Relaxed structures: I4/mmm Pt2Si(112) on I4mm BaSrTi2O6(100) [perovskite (110)]

2 cells of Pt2Si(112) on 1 of BaSrTi2O6(100), with [1-10] along [010]; the film is strained by +0.1% and −2.8% in the plane and +1.6% along its normal. The learned potential PET-MAD placed the film on the substrate, for up to three pairs of terminations. DFT then relaxed up to 6 Å on each side of the interface, with the rest of the substrate held and the rest of the film rigid, and the same atoms of each slab alone.

The interface (7 Ba, 42 O, 24 Pt, 12 Si, 7 Sr and 14 Ti atoms), relaxed in r2SCAN+rVV10:
106
Lattice="5.5771 0 0 0 7.928 0 0 0 44.8" pbc="T T F"
O 1.207 2.054 6.876
O 4.337 5.779 6.875
Ba 5.574 7.88 7.798
O 2.77 7.865 7.921
Ti 2.512 1.963 8.036
O 2.804 3.895 8.035
Sr 5.548 3.917 8.047
Ti 3.041 5.895 8.044
O 1.213 5.858 9.23
O 4.341 1.905 9.251
O 1.497 1.866 9.525
O 4.062 5.955 9.531
Ti 5.515 1.982 10.761
Ba 2.774 3.931 10.802
O 5.566 3.871 10.757
Ti 0.052 5.98 10.758
O 0.016 7.843 10.768
Sr 2.796 7.917 10.793
O 1.398 1.908 12.164
O 4.179 1.908 12.164
O 1.391 5.872 12.171
O 4.186 5.872 12.171
Ti 2.788 1.984 13.561
O 2.788 3.88 13.561
Sr 0 3.954 13.561
Ti 2.788 5.948 13.561
O 2.788 7.844 13.561
Ba 0 7.895 13.561
O 1.398 1.908 14.959
O 4.179 1.908 14.959
O 1.391 5.872 14.952
O 4.186 5.872 14.952
Ti 0 1.984 16.35
O 0 3.88 16.35
Ba 2.788 3.931 16.35
Ti 0 5.948 16.35
O 0 7.844 16.35
Sr 2.788 7.918 16.35
O 1.398 1.908 17.741
O 4.179 1.908 17.741
O 1.391 5.872 17.748
O 4.186 5.872 17.748
Ti 2.788 1.984 19.138
O 2.788 3.88 19.138
Sr 0 3.954 19.138
Ti 2.788 5.948 19.138
O 2.788 7.844 19.138
Ba 0 7.895 19.138
O 4.21 1.888 20.543
O 1.366 5.861 20.535
O 1.438 1.888 20.62
O 4.152 5.912 20.612
Ti 0.005 1.98 21.911
Ba 2.799 3.923 21.885
O 5.551 3.86 21.92
Ti 5.575 5.957 21.916
Sr 2.786 7.902 21.87
O 0.061 7.83 21.994
O 4.101 1.815 23.262
O 1.455 5.78 23.281
O 1.231 1.996 23.533
O 4.332 5.855 23.503
O 2.686 7.799 24.535
Ti 2.834 2.017 24.558
O 2.97 3.842 24.636
Ti 2.736 5.963 24.556
Sr 0.015 3.924 24.806
Ba 5.558 7.865 24.935
O 1.497 5.55 26.006
O 3.921 1.637 26.108
Si 2.988 1.002 27.429
Si 2.366 4.964 27.384
Pt 1.42 2.805 27.744
Pt 4.15 3.269 27.766
Pt 3.958 6.751 27.756
Pt 1.26 7.185 27.836
Pt 4.05 0.98 29.648
Si 5.514 2.945 29.712
Pt 1.33 4.937 29.653
Si 5.431 6.904 29.737
Pt 4.102 4.909 29.839
Pt 1.275 0.963 29.851
Si 2.691 0.925 31.765
Pt 1.283 2.936 31.775
Pt 4.091 2.877 31.782
Si 2.684 4.886 31.759
Pt 1.283 6.844 31.783
Pt 4.086 6.891 31.777
Pt 1.304 0.902 33.809
Pt 4.071 0.902 33.809
Si 5.476 2.886 33.822
Pt 1.304 4.866 33.809
Pt 4.071 4.866 33.809
Si 5.476 6.85 33.822
Pt 1.289 2.857 35.828
Pt 4.085 2.857 35.828
Pt 1.289 6.821 35.828
Pt 4.085 6.821 35.828
Si 2.689 0.878 35.914
Si 2.689 4.842 35.914
Pt 1.28 0.862 37.841
Pt 4.109 0.863 37.838
Pt 1.28 4.826 37.841
Pt 4.109 4.827 37.838
Si 5.481 2.844 37.938
Si 5.481 6.808 37.938

The strained slab of I4/mmm Pt2Si(112) alone (24 Pt and 12 Si atoms), relaxed in r2SCAN+rVV10:
36
Lattice="5.5771 0 0 0 7.928 0 0 0 24" pbc="T T F"
Si 2.701 0.85 6.848
Si 2.701 4.814 6.848
Pt 1.35 2.832 6.984
Pt 4.052 2.832 6.984
Pt 1.35 6.796 6.984
Pt 4.052 6.796 6.984
Si 5.489 2.831 8.915
Si 5.489 6.795 8.915
Pt 1.308 0.849 8.964
Pt 4.093 0.849 8.965
Pt 1.308 4.813 8.964
Pt 4.093 4.813 8.965
Si 2.7 0.847 10.966
Pt 1.296 2.83 10.985
Pt 4.105 2.829 10.985
Si 2.7 4.811 10.966
Pt 1.296 6.794 10.985
Pt 4.105 6.793 10.985
Pt 1.316 0.845 13.013
Pt 4.083 0.845 13.014
Si 5.489 2.829 13.027
Pt 1.316 4.809 13.013
Pt 4.083 4.809 13.014
Si 5.489 6.793 13.027
Pt 1.302 2.8 15.032
Pt 4.097 2.8 15.033
Pt 1.302 6.764 15.032
Pt 4.097 6.764 15.033
Si 2.701 0.821 15.119
Si 2.701 4.785 15.119
Pt 1.292 0.805 17.046
Pt 4.122 0.806 17.043
Pt 1.292 4.769 17.046
Pt 4.122 4.77 17.043
Si 5.494 2.787 17.143
Si 5.494 6.751 17.143
